Relaxed crystal structures

Ni13Pt2 (P-1), relaxed in r2SCAN:
{"group": "P-1", "cell": {"a": 4.33, "b": 6.571, "c": 6.627, "alpha": 73.52, "beta": 76.74, "gamma": 88.96}, "sites": [["Ni", "1a", 0, 0, 0], ["Ni", "2i", 0.0669, 0.1288, 0.305], ["Ni", "2i", 0.1881, 0.3753, 0.9415], ["Ni", "2i", 0.256, 0.5022, 0.2427], ["Ni", "2i", 0.3101, 0.6292, 0.5702], ["Ni", "2i", 0.3763, 0.7498, 0.8726], ["Ni", "2i", 0.4383, 0.8809, 0.1822], ["Pt", "2i", 0.1346, 0.2419, 0.6206]]}
